Relaxed structures from a DFT study of Mg on Rh's site at the 1/2⟨110⟩ edge dislocation in Rh (Fm-3m)

They can include metastable forms and reference structures, such as a clean host or a free molecule. Learned potentials proposed many of the starting structures, and made any amorphous part.

The defect in the dipole's cell (MgRh743), relaxed in PBEsol with the first 500 atoms held:
744
Lattice="41.6992 0 0 0.0692 26.1953 2.3156 0 0 9.2623" pbc="T T T"
Rh 16.78 1.034 0.742
Rh 36.153 1.019 0.745
Rh 14 1.176 0.719
Rh 38.925 1.153 0.724
Rh 0.006 1.285 0.7
Rh 11.214 1.309 0.691
Rh 2.791 1.379 0.671
Rh 5.601 1.407 0.656
Rh 8.422 1.389 0.664
Rh 30.493 7.317 0.715
Rh 33.156 7.396 0.716
Rh 35.806 7.503 0.72
Rh 38.43 7.634 0.739
Rh 25.084 0.738 0.801
Rh 27.861 0.737 0.801
Rh 22.314 0.795 0.788
Rh 30.628 0.792 0.788
Rh 19.55 0.901 0.766
Rh 33.389 0.894 0.767
Rh 14.578 7.658 0.751
Rh 12.017 7.824 0.811
Rh 41.007 7.792 0.788
Rh 1.848 7.905 0.868
Rh 4.384 7.889 0.949
Rh 9.481 7.899 0.9
Rh 6.939 7.875 0.963
Rh 7.033 3.547 1.344
Rh 12.718 3.399 1.441
Rh 1.308 3.503 1.411
Rh 9.903 3.521 1.391
Rh 4.162 3.551 1.354
Rh 23.738 2.932 1.529
Rh 26.478 2.904 1.532
Rh 29.216 2.93 1.529
Rh 20.998 3.008 1.517
Rh 31.953 3.004 1.519
Rh 18.252 3.119 1.499
Rh 34.696 3.109 1.502
Rh 37.447 3.234 1.481
Rh 15.493 3.253 1.474
Rh 40.213 3.371 1.452
Rh 31.776 9.541 1.483
Rh 34.407 9.638 1.492
Rh 37.022 9.764 1.509
Rh 13.395 9.936 1.548
Rh 39.62 9.91 1.537
Rh 34.248 16.243 1.51
Rh 36.844 16.389 1.54
Rh 0.509 10.043 1.577
Rh 3.093 10.103 1.615
Rh 5.663 10.103 1.632
Rh 8.229 10.099 1.623
Rh 10.809 10.058 1.59
Rh 39.457 16.518 1.558
Rh 0.388 16.619 1.567
Rh 10.941 16.633 1.568
Rh 3.026 16.684 1.574
Rh 5.665 16.708 1.577
Rh 8.304 16.691 1.575
Rh 5.607 5.671 1.94
Rh 2.731 5.662 2.002
Rh 8.459 5.662 1.965
Rh 11.401 5.601 2.108
Rh 16.992 5.339 2.244
Rh 35.967 5.327 2.25
Rh 14.24 5.472 2.208
Rh 38.702 5.452 2.223
Rh 41.498 5.583 2.156
Rh 7.062 25.436 2.25
Rh 22.426 5.138 2.272
Rh 25.132 5.09 2.277
Rh 27.836 5.09 2.277
Rh 30.541 5.136 2.273
Rh 19.714 5.225 2.262
Rh 33.25 5.219 2.264
Rh 33.052 11.78 2.257
Rh 35.662 11.901 2.276
Rh 38.263 12.043 2.299
Rh 12.157 12.201 2.336
Rh 40.862 12.181 2.328
Rh 35.438 18.519 2.309
Rh 38.056 18.652 2.33
Rh 1.667 18.846 2.336
Rh 40.704 18.763 2.335
Rh 4.334 18.893 2.336
Rh 7.002 18.897 2.336
Rh 9.669 18.858 2.336
Rh 34.92 25 2.33
Rh 37.693 25.135 2.309
Rh 15.367 25.154 2.306
Rh 12.598 25.284 2.283
Rh 40.458 25.262 2.287
Rh 1.52 25.368 2.266
Rh 4.286 25.429 2.251
Rh 9.834 25.385 2.261
Rh 1.765 12.274 2.36
Rh 4.365 12.309 2.383
Rh 6.959 12.308 2.386
Rh 9.555 12.281 2.368
Rh 29.353 24.784 2.384
Rh 32.139 24.871 2.355
Rh 15.391 1.105 3.046
Rh 37.538 1.086 3.05
Rh 12.607 1.247 3.021
Rh 40.314 1.221 3.028
Rh 1.398 1.339 3
Rh 4.191 1.401 2.976
Rh 7.014 1.404 2.972
Rh 9.82 1.358 2.991
Rh 29.16 7.291 3.031
Rh 31.826 7.352 3.031
Rh 34.484 7.447 3.033
Rh 15.878 7.583 3.05
Rh 37.122 7.566 3.042
Rh 34.305 14.039 3.05
Rh 26.473 0.73 3.118
Rh 20.932 0.843 3.093
Rh 23.698 0.76 3.112
Rh 29.246 0.758 3.112
Rh 32.009 0.839 3.093
Rh 18.166 0.966 3.069
Rh 34.77 0.955 3.071
Rh 13.291 7.742 3.093
Rh 39.725 7.71 3.074
Rh 0.58 7.864 3.14
Rh 36.904 14.182 3.078
Rh 39.507 14.319 3.099
Rh 0.423 14.427 3.116
Rh 10.9 14.44 3.12
Rh 3.044 14.491 3.131
Rh 5.663 14.512 3.139
Rh 8.281 14.496 3.134
Rh 36.52 20.767 3.131
Rh 39.245 20.887 3.111
Rh 0.26 20.987 3.099
Rh 11.084 21.003 3.098
Rh 2.967 21.057 3.092
Rh 5.671 21.086 3.089
Rh 8.376 21.067 3.091
Rh 3.115 7.908 3.229
Rh 10.748 7.88 3.169
Rh 33.753 20.635 3.176
Rh 5.66 7.875 3.282
Rh 8.213 7.888 3.255
Rh 2.727 3.541 3.696
Rh 5.598 3.55 3.658
Rh 8.47 3.543 3.677
Rh 11.318 3.47 3.736
Rh 25.108 2.911 3.847
Rh 27.847 2.91 3.847
Rh 22.369 2.965 3.84
Rh 30.584 2.962 3.841
Rh 19.627 3.06 3.824
Rh 33.324 3.054 3.827
Rh 16.875 3.184 3.803
Rh 36.07 3.17 3.808
Rh 14.108 3.325 3.774
Rh 38.828 3.302 3.783
Rh 41.604 3.441 3.75
Rh 33.093 9.586 3.803
Rh 35.717 9.698 3.815
Rh 38.323 9.835 3.837
Rh 35.545 16.317 3.842
Rh 1.567 23.199 3.843
Rh 9.782 23.215 3.841
Rh 4.304 23.256 3.836
Rh 7.043 23.263 3.835
Rh 12.102 10.006 3.884
Rh 40.914 9.983 3.872
Rh 1.802 10.084 3.913
Rh 4.38 10.106 3.942
Rh 6.945 10.101 3.946
Rh 9.517 10.087 3.924
Rh 38.149 16.457 3.866
Rh 40.77 16.573 3.879
Rh 1.706 16.656 3.886
Rh 4.346 16.701 3.892
Rh 6.985 16.704 3.892
Rh 9.623 16.667 3.887
Rh 32.239 22.713 3.938
Rh 35.018 22.852 3.903
Rh 37.778 22.985 3.877
Rh 12.524 23.124 3.856
Rh 40.526 23.104 3.858
Rh 9.921 5.642 4.338
Rh 4.181 5.672 4.271
Rh 7.027 5.668 4.258
Rh 1.252 5.631 4.398
Rh 15.623 5.404 4.545
Rh 12.839 5.542 4.488
Rh 40.089 5.519 4.515
Rh 23.779 5.109 4.591
Rh 26.484 5.084 4.593
Rh 29.188 5.107 4.591
Rh 21.071 5.178 4.583
Rh 31.895 5.173 4.585
Rh 18.355 5.279 4.57
Rh 34.607 5.27 4.573
Rh 37.33 5.388 4.554
Rh 34.359 11.836 4.581
Rh 36.964 11.971 4.602
Rh 39.562 12.115 4.629
Rh 34.145 18.441 4.602
Rh 36.742 18.589 4.638
Rh 39.378 18.711 4.65
Rh 16.755 25.083 4.633
Rh 36.308 25.068 4.635
Rh 13.981 25.221 4.61
Rh 39.076 25.2 4.614
Rh 0.14 25.319 4.592
Rh 11.216 25.34 4.587
Rh 2.901 25.405 4.573
Rh 5.673 25.44 4.565
Rh 8.449 25.417 4.569
Rh 0.464 12.235 4.659
Rh 10.856 12.248 4.668
Rh 3.066 12.298 4.689
Rh 5.662 12.311 4.703
Rh 8.256 12.3 4.695
Rh 0.334 18.808 4.651
Rh 11.001 18.823 4.651
Rh 3 18.874 4.652
Rh 5.669 18.9 4.652
Rh 8.336 18.883 4.652
Rh 30.748 24.82 4.686
Rh 33.53 24.933 4.658
Rh 0.006 1.285 5.331
Rh 11.214 1.309 5.322
Rh 2.791 1.379 5.302
Rh 5.601 1.407 5.287
Rh 8.422 1.389 5.295
Rh 30.493 7.317 5.347
Rh 33.156 7.396 5.347
Rh 25.084 0.738 5.432
Rh 27.861 0.737 5.432
Rh 22.314 0.795 5.419
Rh 30.628 0.792 5.419
Rh 19.55 0.901 5.397
Rh 33.389 0.894 5.398
Rh 16.78 1.034 5.373
Rh 36.153 1.019 5.376
Rh 14 1.176 5.35
Rh 38.925 1.153 5.355
Rh 35.806 7.503 5.351
Rh 38.43 7.634 5.37
Rh 14.578 7.658 5.382
Rh 12.017 7.824 5.443
Rh 41.007 7.792 5.419
Rh 35.604 14.11 5.38
Rh 38.204 14.253 5.405
Rh 40.813 14.378 5.423
Rh 1.733 14.465 5.44
Rh 9.59 14.474 5.443
Rh 37.885 20.829 5.435
Rh 40.603 20.94 5.42
Rh 1.614 21.026 5.41
Rh 9.729 21.04 5.409
Rh 12.44 20.958 5.419
Rh 4.32 21.077 5.406
Rh 7.023 21.083 5.405
Rh 1.848 7.905 5.5
Rh 9.481 7.899 5.531
Rh 4.354 14.506 5.452
Rh 6.972 14.509 5.454
Rh 35.145 20.702 5.464
Rh 4.384 7.889 5.58
Rh 6.939 7.875 5.594
Rh 1.308 3.503 6.042
Rh 7.033 3.547 5.975
Rh 9.903 3.521 6.022
Rh 4.162 3.551 5.985
Rh 20.998 3.008 6.148
Rh 18.252 3.119 6.13
Rh 34.696 3.109 6.133
Rh 37.447 3.234 6.112
Rh 15.493 3.252 6.105
Rh 12.718 3.399 6.072
Rh 40.213 3.371 6.083
Rh 31.776 9.541 6.114
Rh 34.407 9.638 6.123
Rh 37.022 9.764 6.14
Rh 34.248 16.243 6.141
Rh 5.673 23.266 6.15
Rh 23.738 2.932 6.16
Rh 26.478 2.904 6.163
Rh 29.216 2.93 6.161
Rh 31.953 3.004 6.15
Rh 13.395 9.936 6.179
Rh 39.62 9.91 6.169
Rh 0.509 10.043 6.208
Rh 3.093 10.103 6.246
Rh 10.809 10.058 6.221
Rh 36.844 16.389 6.171
Rh 39.457 16.518 6.189
Rh 0.388 16.619 6.198
Rh 10.941 16.633 6.199
Rh 3.026 16.684 6.205
Rh 5.665 16.708 6.208
Rh 8.304 16.691 6.206
Rh 33.633 22.782 6.235
Rh 36.4 22.92 6.205
Rh 39.153 23.047 6.183
Rh 13.897 23.066 6.181
Rh 0.198 23.155 6.166
Rh 2.935 23.233 6.154
Rh 8.413 23.245 6.153
Rh 11.152 23.174 6.163
Rh 5.663 10.103 6.263
Rh 8.229 10.099 6.254
Rh 2.731 5.662 6.633
Rh 5.607 5.671 6.571
Rh 8.459 5.662 6.597
Rh 11.401 5.601 6.739
Rh 14.24 5.472 6.839
Rh 41.498 5.583 6.787
Rh 22.426 5.138 6.903
Rh 25.132 5.09 6.908
Rh 27.836 5.09 6.908
Rh 30.541 5.136 6.904
Rh 19.714 5.225 6.893
Rh 33.25 5.219 6.895
Rh 16.992 5.339 6.875
Rh 35.967 5.327 6.881
Rh 38.702 5.452 6.854
Rh 33.052 11.78 6.888
Rh 35.662 11.901 6.907
Rh 38.263 12.043 6.93
Rh 35.438 18.519 6.94
Rh 37.693 25.135 6.94
Rh 15.367 25.154 6.937
Rh 12.598 25.284 6.914
Rh 40.458 25.262 6.919
Rh 1.52 25.368 6.897
Rh 4.286 25.429 6.883
Rh 7.062 25.436 6.881
Rh 9.834 25.385 6.892
Rh 12.157 12.201 6.967
Rh 40.862 12.181 6.959
Rh 1.765 12.274 6.991
Rh 4.365 12.309 7.014
Rh 6.959 12.308 7.017
Rh 9.555 12.281 6.999
Rh 38.056 18.652 6.961
Rh 1.667 18.846 6.967
Rh 40.704 18.763 6.967
Rh 4.334 18.893 6.967
Rh 7.002 18.897 6.967
Rh 9.669 18.858 6.967
Rh 29.353 24.784 7.015
Rh 32.139 24.871 6.986
Rh 34.92 25 6.961
Rh 1.398 1.339 7.631
Rh 4.191 1.401 7.607
Rh 7.014 1.404 7.603
Rh 9.82 1.358 7.622
Rh 26.473 0.73 7.749
Rh 20.932 0.843 7.724
Rh 23.698 0.76 7.743
Rh 29.246 0.758 7.742
Rh 32.009 0.839 7.724
Rh 18.166 0.966 7.7
Rh 34.77 0.955 7.702
Rh 15.391 1.105 7.677
Rh 37.538 1.086 7.681
Rh 12.607 1.247 7.652
Rh 40.314 1.221 7.659
Rh 29.16 7.291 7.662
Rh 31.826 7.352 7.662
Rh 34.484 7.447 7.663
Rh 15.878 7.583 7.681
Rh 37.122 7.566 7.673
Rh 13.291 7.742 7.723
Rh 39.725 7.71 7.705
Rh 34.305 14.039 7.682
Rh 36.904 14.182 7.709
Rh 39.507 14.319 7.73
Rh 0.423 14.427 7.747
Rh 39.245 20.887 7.742
Rh 0.26 20.987 7.73
Rh 11.084 21.003 7.729
Rh 2.967 21.057 7.723
Rh 5.671 21.086 7.721
Rh 8.376 21.067 7.722
Rh 0.58 7.864 7.771
Rh 10.748 7.88 7.8
Rh 10.9 14.44 7.751
Rh 3.044 14.491 7.762
Rh 5.663 14.512 7.77
Rh 8.281 14.496 7.765
Rh 33.753 20.635 7.808
Rh 36.52 20.767 7.763
Rh 3.115 7.909 7.86
Rh 5.66 7.875 7.913
Rh 8.213 7.888 7.885
Rh 2.727 3.541 8.327
Rh 5.598 3.55 8.288
Rh 8.47 3.543 8.308
Rh 16.874 3.183 8.434
Rh 36.07 3.17 8.439
Rh 14.108 3.325 8.405
Rh 38.828 3.302 8.414
Rh 41.604 3.441 8.381
Rh 11.318 3.469 8.366
Rh 33.093 9.586 8.434
Rh 35.717 9.698 8.446
Rh 25.108 2.911 8.478
Rh 27.847 2.91 8.478
Rh 22.369 2.965 8.471
Rh 30.584 2.962 8.472
Rh 19.627 3.06 8.455
Rh 33.324 3.054 8.457
Rh 38.323 9.835 8.468
Rh 12.102 10.006 8.515
Rh 40.914 9.983 8.503
Rh 1.802 10.084 8.544
Rh 35.545 16.317 8.473
Rh 38.149 16.457 8.497
Rh 40.77 16.573 8.51
Rh 1.706 16.656 8.517
Rh 4.346 16.701 8.523
Rh 6.985 16.704 8.523
Rh 9.623 16.667 8.518
Rh 35.018 22.852 8.534
Rh 37.778 22.985 8.508
Rh 12.524 23.124 8.487
Rh 40.526 23.104 8.489
Rh 1.567 23.199 8.474
Rh 9.782 23.215 8.472
Rh 4.304 23.256 8.467
Rh 7.043 23.263 8.466
Rh 4.38 10.106 8.573
Rh 6.945 10.101 8.577
Rh 9.517 10.087 8.555
Rh 32.239 22.713 8.569
Rh 4.181 5.672 8.902
Rh 7.027 5.668 8.889
Rh 1.251 5.631 9.029
Rh 9.921 5.642 8.969
Rh 12.839 5.542 9.119
Rh 40.089 5.519 9.145
Rh 23.779 5.109 9.221
Rh 26.484 5.084 9.224
Rh 29.188 5.107 9.222
Rh 21.071 5.178 9.214
Rh 31.895 5.173 9.216
Rh 18.355 5.279 9.201
Rh 34.607 5.27 9.204
Rh 15.623 5.404 9.176
Rh 37.33 5.388 9.185
Rh 34.359 11.836 9.212
Rh 36.964 11.971 9.233
Rh 34.145 18.441 9.233
Rh 13.981 25.221 9.241
Rh 39.076 25.2 9.245
Rh 0.14 25.319 9.223
Rh 11.216 25.34 9.218
Rh 2.901 25.405 9.204
Rh 5.673 25.44 9.196
Rh 8.449 25.417 9.2
Rh 39.562 12.115 9.259
Rh 0.464 12.235 9.29
Rh 10.856 12.248 9.299
Rh 3.066 12.298 9.32
Rh 5.662 12.311 9.334
Rh 8.256 12.3 9.326
Rh 36.742 18.589 9.269
Rh 39.378 18.711 9.28
Rh 0.334 18.808 9.282
Rh 11.001 18.823 9.282
Rh 3 18.874 9.282
Rh 5.669 18.9 9.283
Rh 8.336 18.883 9.282
Rh 30.748 24.82 9.317
Rh 33.53 24.933 9.288
Rh 16.755 25.083 9.264
Rh 36.308 25.068 9.266
Rh 35.604 14.11 10.011
Rh 38.204 14.253 10.035
Rh 1.614 21.026 10.041
Rh 9.729 21.04 10.04
Rh 12.44 20.958 10.05
Rh 4.32 21.078 10.036
Rh 7.023 21.083 10.036
Rh 40.813 14.378 10.054
Rh 1.733 14.465 10.071
Rh 4.354 14.506 10.083
Rh 6.972 14.509 10.085
Rh 9.59 14.474 10.074
Rh 35.145 20.702 10.095
Rh 37.885 20.829 10.066
Rh 40.603 20.94 10.051
Rh 36.4 22.92 10.836
Rh 39.153 23.047 10.813
Rh 13.897 23.066 10.812
Rh 0.198 23.155 10.796
Rh 2.935 23.233 10.785
Rh 8.413 23.245 10.784
Rh 11.152 23.174 10.794
Rh 5.673 23.266 10.781
Rh 33.633 22.782 10.866
Rh 22.492 7.318 0.715
Rh 25.158 7.275 0.715
Rh 27.826 7.275 0.715
Rh 19.831 7.401 0.717
Rh 17.188 7.515 0.725
Rh 23.938 16.077 1.436
Rh 29.079 16.067 1.433
Rh 21.223 9.542 1.484
Rh 23.861 9.48 1.476
Rh 26.499 9.463 1.473
Rh 29.138 9.482 1.476
Rh 18.597 9.648 1.495
Rh 15.987 9.781 1.515
Rh 21.356 16.122 1.478
Rh 31.661 16.115 1.468
Rh 18.775 16.251 1.508
Rh 16.176 16.404 1.54
Rh 13.568 16.535 1.557
Rh 22.69 18.27 2.147
Rh 25.233 18.3 2.084
Rh 27.789 18.288 2.092
Rh 22.575 11.689 2.25
Rh 25.193 11.666 2.228
Rh 27.812 11.663 2.228
Rh 30.432 11.699 2.24
Rh 30.329 18.263 2.17
Rh 20.151 18.366 2.237
Rh 19.959 11.788 2.257
Rh 17.35 11.913 2.276
Rh 14.753 12.063 2.304
Rh 32.866 18.359 2.255
Rh 17.588 18.529 2.302
Rh 14.973 18.67 2.328
Rh 12.329 18.78 2.334
Rh 18.147 25.011 2.329
Rh 23.723 24.789 2.385
Rh 26.544 24.767 2.398
Rh 20.933 24.875 2.358
Rh 23.824 7.292 3.031
Rh 26.492 7.27 3.03
Rh 21.161 7.356 3.032
Rh 18.507 7.455 3.035
Rh 21.311 13.932 3.019
Rh 23.91 13.876 2.991
Rh 26.505 13.862 2.974
Rh 29.101 13.869 2.988
Rh 31.704 13.924 3.018
Rh 18.711 14.046 3.046
Rh 16.115 14.197 3.077
Rh 13.513 14.337 3.101
Rh 16.528 20.783 3.134
Rh 13.799 20.906 3.111
Rh 19.304 20.644 3.191
Rh 22.215 20.534 3.332
Rh 30.873 20.531 3.305
Rh 25.122 20.507 3.419
Rh 27.957 20.498 3.416
Rh 25.235 16.073 3.733
Rh 27.796 16.067 3.734
Rh 22.541 9.512 3.793
Rh 25.18 9.467 3.789
Rh 27.819 9.467 3.79
Rh 30.458 9.506 3.795
Rh 19.908 9.592 3.804
Rh 17.289 9.711 3.82
Rh 14.689 9.858 3.845
Rh 22.651 16.091 3.759
Rh 30.369 16.08 3.763
Rh 20.055 16.178 3.8
Rh 32.955 16.172 3.805
Rh 17.472 16.328 3.84
Rh 14.873 16.473 3.864
Rh 12.255 16.589 3.878
Rh 20.829 22.714 3.944
Rh 18.04 22.863 3.906
Rh 15.276 23.003 3.877
Rh 23.673 22.633 4.001
Rh 26.544 22.624 4.026
Rh 29.41 22.626 3.993
Rh 23.957 18.287 4.428
Rh 26.512 18.298 4.396
Rh 29.061 18.266 4.443
Rh 26.504 11.66 4.54
Rh 29.122 11.675 4.548
Rh 21.417 18.296 4.508
Rh 31.596 18.294 4.53
Rh 21.265 11.739 4.568
Rh 23.886 11.679 4.554
Rh 31.743 11.733 4.564
Rh 18.651 11.846 4.58
Rh 16.05 11.987 4.605
Rh 13.455 12.137 4.635
Rh 18.875 18.445 4.595
Rh 16.285 18.603 4.634
Rh 13.654 18.729 4.647
Rh 22.327 24.823 4.689
Rh 25.13 24.771 4.709
Rh 27.954 24.769 4.708
Rh 19.54 24.939 4.658
Rh 22.492 7.319 5.345
Rh 25.159 7.275 5.346
Rh 27.825 7.277 5.346
Rh 19.831 7.402 5.348
Rh 22.611 13.903 5.324
Rh 25.21 13.865 5.297
Rh 27.802 13.862 5.296
Rh 30.403 13.889 5.317
Rh 33.006 13.975 5.349
Rh 17.189 7.517 5.356
Rh 20.009 13.98 5.351
Rh 17.414 14.121 5.38
Rh 14.815 14.27 5.405
Rh 12.208 14.394 5.426
Rh 15.161 20.847 5.436
Rh 32.338 20.574 5.541
Rh 17.908 20.713 5.471
Rh 20.745 20.575 5.565
Rh 23.692 20.523 5.704
Rh 26.536 20.5 5.742
Rh 29.4 20.505 5.693
Rh 23.943 16.08 6.046
Rh 26.505 16.069 6.043
Rh 21.224 9.541 6.114
Rh 23.859 9.479 6.107
Rh 26.497 9.466 6.105
Rh 29.138 9.482 6.108
Rh 18.599 9.652 6.128
Rh 15.987 9.781 6.146
Rh 21.36 16.126 6.083
Rh 29.08 16.066 6.058
Rh 31.661 16.115 6.099
Rh 18.776 16.245 6.135
Rh 16.177 16.403 6.165
Rh 13.568 16.535 6.188
Rh 19.432 22.784 6.238
Rh 16.656 22.934 6.205
Rh 25.111 22.63 6.335
Rh 27.977 22.62 6.332
Rh 22.241 22.66 6.286
Rh 30.834 22.656 6.278
Rh 25.226 18.285 6.727
Rh 27.788 18.283 6.726
Rh 22.686 18.302 6.767
Rh 30.328 18.262 6.8
Rh 22.575 11.7 6.872
Rh 25.199 11.652 6.857
Rh 27.814 11.663 6.859
Rh 30.433 11.698 6.871
Rh 19.953 11.775 6.886
Rh 17.349 11.914 6.908
Rh 14.753 12.063 6.935
Rh 20.155 18.349 6.881
Rh 32.866 18.36 6.886
Rh 17.587 18.527 6.935
Rh 14.974 18.67 6.958
Rh 12.33 18.78 6.966
Rh 23.725 24.789 7.017
Rh 26.542 24.766 7.027
Rh 20.933 24.875 6.988
Rh 18.147 25.01 6.96
Rh 21.306 13.914 7.644
Rh 23.915 13.861 7.615
Rh 26.504 13.863 7.607
Rh 29.102 13.867 7.618
Rh 31.704 13.925 7.649
Rh 23.824 7.292 7.661
Rh 26.492 7.269 7.661
Rh 21.161 7.356 7.662
Rh 18.507 7.454 7.666
Rh 18.714 14.049 7.679
Rh 16.115 14.196 7.708
Rh 13.514 14.338 7.732
Rh 13.799 20.906 7.742
Rh 19.31 20.638 7.82
Rh 16.53 20.782 7.766
Rh 30.874 20.53 7.935
Rh 22.235 20.537 7.972
Rh 25.125 20.51 8.047
Rh 27.959 20.499 8.045
Rh 22.541 9.511 8.427
Rh 25.179 9.465 8.422
Rh 27.818 9.467 8.422
Rh 30.458 9.507 8.426
Rh 19.908 9.588 8.437
Mg 22.65 16.088 8.388
Rh 25.226 16.077 8.364
Rh 27.799 16.066 8.366
Rh 30.36 16.081 8.393
Rh 20.063 16.181 8.435
Rh 32.952 16.172 8.436
Rh 17.289 9.711 8.451
Rh 14.689 9.858 8.477
Rh 17.469 16.328 8.47
Rh 14.883 16.472 8.495
Rh 12.258 16.589 8.509
Rh 18.041 22.861 8.535
Rh 15.276 23.003 8.508
Rh 23.677 22.637 8.634
Rh 29.41 22.625 8.624
Rh 20.829 22.715 8.571
Rh 26.545 22.625 8.657
Rh 26.513 18.299 9.026
Rh 23.957 18.31 9.059
Rh 29.063 18.268 9.074
Rh 21.266 11.736 9.195
Rh 23.884 11.677 9.18
Rh 26.501 11.661 9.173
Rh 29.121 11.676 9.18
Rh 31.743 11.733 9.195
Rh 18.654 11.847 9.213
Rh 16.051 11.987 9.236
Rh 21.422 18.321 9.151
Rh 31.596 18.293 9.162
Rh 18.872 18.441 9.224
Rh 13.455 12.137 9.266
Rh 16.284 18.605 9.267
Rh 13.655 18.728 9.278
Rh 22.327 24.823 9.319
Rh 25.132 24.772 9.341
Rh 27.954 24.77 9.339
Rh 19.54 24.939 9.289
Rh 25.2 13.876 9.919
Rh 27.8 13.864 9.925
Rh 30.401 13.889 9.949
Rh 22.61 13.873 9.963
Rh 20.018 13.989 9.973
Rh 33.005 13.975 9.981
Rh 17.415 14.123 10.009
Rh 14.816 14.27 10.037
Rh 12.208 14.394 10.057
Rh 17.91 20.714 10.103
Rh 15.161 20.848 10.068
Rh 20.731 20.594 10.197
Rh 32.336 20.573 10.172
Rh 23.685 20.525 10.35
Rh 29.4 20.506 10.325
Rh 26.536 20.504 10.371
Rh 26.503 16.075 10.678
Rh 16.657 22.935 10.837
Rh 22.242 22.661 10.919
Rh 30.834 22.656 10.909
Rh 19.434 22.787 10.87
Rh 25.114 22.631 10.969
Rh 27.977 22.621 10.964
